Relaxed structures from a DFT study of O at the Σ5 (001) twist grain boundary in bcc Mo

They can include metastable forms and reference structures, such as a clean host or a free molecule. Learned potentials proposed many of the starting structures, and made any amorphous part.

A bicrystal and its third vector (Mo164O), relaxed in r2SCAN:
165
Lattice="9.9636 0 0.0008 0 9.9636 -0.0009 -1.9821 1.9817 26.2361" pbc="T T T"
Mo 8.538 0.081 0.001
Mo 5.401 1.908 0.004
Mo 3.564 5.058 -0.002
Mo 2.549 2.241 0.389
Mo 6.417 4.725 0.39
Mo 7.529 7.226 0.388
Mo 1.43 9.711 0.389
Mo 3.639 0.344 1.724
Mo 0.346 1.647 1.729
Mo 8.619 5.328 1.726
Mo 5.33 6.624 1.729
Mo 7.367 2.422 1.922
Mo 4.481 3.485 1.946
Mo 1.6 4.549 1.921
Mo 2.383 7.403 1.921
Mo 9.462 8.468 1.945
Mo 6.579 9.531 1.921
Mo 8.489 0.493 3.418
Mo 5.459 1.495 3.411
Mo 2.487 2.452 3.4
Mo 9.466 3.485 3.409
Mo 6.481 4.515 3.399
Mo 3.507 5.473 3.417
Mo 0.476 6.477 3.411
Mo 7.468 7.432 3.4
Mo 4.485 8.465 3.406
Mo 1.498 9.498 3.396
Mo 3.489 0.488 4.944
Mo 0.495 1.504 4.941
Mo 8.47 5.471 4.946
Mo 5.477 6.484 4.941
Mo 7.47 2.488 4.987
Mo 4.486 3.484 5
Mo 1.499 4.481 4.992
Mo 2.487 7.469 4.985
Mo 9.467 8.468 5
Mo 6.481 9.461 4.992
Mo 9.467 3.488 6.548
Mo 6.475 4.481 6.542
Mo 4.488 8.464 6.54
Mo 1.49 9.468 6.534
Mo 5.476 1.493 6.551
Mo 2.491 2.491 6.553
Mo 3.492 5.471 6.561
Mo 0.499 6.474 6.551
Mo 7.475 7.469 6.551
Mo 8.47 10.458 6.558
Mo 0.496 1.5 8.092
Mo 7.482 2.49 8.116
Mo 8.462 5.481 8.109
Mo 5.48 6.469 8.093
Mo 2.495 7.471 8.109
Mo -0.498 8.459 8.148
Mo 6.48 9.469 8.146
Mo 3.483 10.462 8.1
Mo 4.489 3.469 8.161
Mo 1.493 4.497 8.158
Mo 1.46 9.47 9.65
Mo 5.475 1.485 9.685
Mo 2.501 2.523 9.71
Mo -0.481 3.489 9.684
Mo 6.463 4.479 9.68
Mo 3.48 5.447 9.713
Mo 0.507 6.486 9.687
Mo 7.494 7.507 9.712
Mo 4.521 8.462 9.656
Mo 8.451 10.425 9.713
Mo 3.379 10.397 11.144
Mo 0.499 1.517 11.154
Mo 7.57 2.555 11.188
Mo 8.378 5.411 11.189
Mo 5.487 6.452 11.155
Mo 2.605 7.539 11.152
Mo 4.661 3.305 11.394
Mo 1.32 4.661 11.398
Mo -0.33 8.332 11.368
Mo 6.309 9.599 11.375
Mo 2.434 2.763 12.714
Mo 3.548 5.2 12.714
Mo 7.449 7.706 12.712
Mo 8.496 10.222 12.712
O 3.004 8.977 12.825
Mo -0.454 3.064 13.098
Mo 6.438 4.897 13.098
Mo 4.786 7.83 13.273
Mo 1.199 10.09 13.271
Mo 6.698 2.05 13.528
Mo -0.712 5.908 13.528
Mo 1.725 7.021 13.508
Mo 4.266 10.888 13.501
Mo 4.814 3.139 14.841
Mo 1.176 4.812 14.83
Mo -0.159 8.139 14.861
Mo 6.15 9.783 14.858
Mo 1.933 1.905 15.059
Mo 7.977 3.98 15.079
Mo 4.059 6.049 15.061
Mo 6.946 6.862 15.071
Mo 2.994 8.959 15.06
Mo -0.956 11.062 15.069
Mo 6.938 1.978 16.534
Mo -0.946 5.977 16.534
Mo 1.965 6.973 16.513
Mo 4.028 10.946 16.513
Mo -0.008 3.001 16.556
Mo 2.996 3.977 16.565
Mo 6 4.955 16.563
Mo 4.987 7.974 16.556
Mo 7.979 8.96 16.568
Mo 1.005 9.947 16.56
Mo 2.002 1.978 18.131
Mo 4.978 2.983 18.08
Mo 7.977 3.976 18.142
Mo 1.011 4.973 18.08
Mo 3.991 5.975 18.124
Mo 6.984 6.957 18.139
Mo -0.004 7.971 18.082
Mo 2.996 8.957 18.124
Mo 5.993 9.95 18.084
Mo -0.989 10.962 18.13
Mo 6.977 1.986 19.679
Mo 0.008 2.985 19.689
Mo 2.995 3.974 19.69
Mo 5.986 4.968 19.696
Mo -0.989 5.97 19.687
Mo 1.996 6.97 19.671
Mo 4.987 7.963 19.691
Mo 7.978 8.957 19.692
Mo 1.007 9.953 19.697
Mo 3.992 10.95 19.68
Mo 4.986 2.981 21.235
Mo 1.003 4.976 21.243
Mo 3.991 5.967 21.248
Mo 0.008 7.963 21.237
Mo 5.983 9.959 21.244
Mo 1.992 1.984 21.29
Mo 7.988 3.973 21.295
Mo 6.974 6.966 21.293
Mo 3.006 8.955 21.288
Mo -0.99 10.947 21.251
Mo 6.978 2.003 22.82
Mo 0.006 2.98 22.827
Mo 2.998 3.954 22.827
Mo 6.019 4.976 22.838
Mo -1.027 5.965 22.837
Mo 1.997 6.985 22.816
Mo 4.988 7.963 22.828
Mo 7.98 8.936 22.828
Mo 1.039 9.957 22.838
Mo 3.953 10.946 22.834
Mo 4.99 2.977 24.287
Mo 1.072 5.077 24.315
Mo 3.927 5.863 24.312
Mo 0.008 7.959 24.291
Mo 6.051 10.059 24.313
Mo -1.056 10.845 24.314
Mo 1.848 2.134 24.509
Mo -1.832 3.823 24.507
Mo 6.832 7.115 24.512
Mo 3.147 8.806 24.505
Mo 6.232 4.911 25.844
Mo -1.233 6.024 25.847
Mo 1.248 9.892 25.847
Mo 3.745 11.006 25.844
Mo -1.57 8.878 26.23

A bicrystal and its third vector (Mo82O), relaxed in r2SCAN:
83
Lattice="4.9818 -4.9818 0.001 4.9818 4.9818 -0.0006 -1.9832 1.9798 26.2536" pbc="T T T"
Mo 8.546 0.08 0.002
Mo 1.434 -0.253 0.39
Mo 2.55 2.243 0.39
Mo 5.33 -3.337 1.729
Mo 3.638 0.348 1.726
Mo 6.583 -0.432 1.921
Mo 7.365 2.423 1.922
Mo 4.482 3.487 1.948
Mo 4.486 -1.497 3.408
Mo 1.5 -0.467 3.398
Mo 8.491 0.493 3.421
Mo 5.459 1.495 3.413
Mo 2.488 2.452 3.402
Mo 5.478 -3.478 4.941
Mo 3.489 0.489 4.946
Mo 6.482 -0.502 4.991
Mo 7.469 2.489 4.986
Mo 4.484 3.487 5.001
Mo 4.488 -1.497 6.543
Mo 1.492 -0.499 6.537
Mo 8.471 0.491 6.564
Mo 5.479 1.492 6.554
Mo 2.494 2.489 6.554
Mo 2.501 -2.491 8.113
Mo 3.48 0.498 8.103
Mo 0.498 1.493 8.089
Mo 6.481 -0.487 8.15
Mo 4.484 3.47 8.154
Mo 4.517 -1.493 9.657
Mo 1.464 -0.5 9.651
Mo 8.45 0.468 9.727
Mo 5.483 1.494 9.688
Mo 2.514 2.519 9.72
Mo 2.598 -2.423 11.164
Mo 3.387 0.432 11.156
Mo 0.501 1.492 11.155
Mo 6.293 -0.351 11.4
Mo 4.67 3.334 11.395
Mo 2.48 2.738 12.705
Mo 3.501 5.222 12.708
O 3.003 -0.991 12.825
Mo 4.764 -2.115 13.281
Mo 1.22 0.104 13.277
Mo 4.319 0.913 13.535
Mo 6.646 2.046 13.538
Mo 6.191 -0.215 14.852
Mo 4.78 3.185 14.856
Mo 2.993 -1.007 15.074
Mo -0.951 1.081 15.088
Mo 1.96 1.888 15.087
Mo 4.037 0.982 16.531
Mo 6.936 1.987 16.531
Mo 4.976 -1.992 16.586
Mo 1.015 -0.019 16.59
Mo 2.996 3.975 16.617
Mo 2.995 -1.008 18.146
Mo 5.99 -0.015 18.104
Mo 4.978 2.986 18.102
Mo -0.992 0.999 18.152
Mo 2.003 1.97 18.159
Mo 1.004 -0.014 19.719
Mo 3.993 0.985 19.7
Mo 6.977 1.986 19.691
Mo 0.006 2.981 19.712
Mo 2.994 3.972 19.719
Mo 3.006 -1.01 21.31
Mo 5.984 -0.007 21.266
Mo 1.991 1.982 21.311
Mo 4.987 2.979 21.257
Mo 3.991 5.963 21.27
Mo 6.977 2.003 22.837
Mo 0.006 2.978 22.848
Mo 1.038 -0.008 22.859
Mo 3.956 0.979 22.856
Mo 2.996 3.951 22.851
Mo 6.052 0.096 24.335
Mo 4.99 2.976 24.31
Mo 3.927 5.86 24.332
Mo 3.148 -1.16 24.525
Mo 1.85 2.129 24.527
Mo 1.25 -0.076 25.869
Mo 3.749 1.042 25.865
Mo 3.409 3.899 26.249
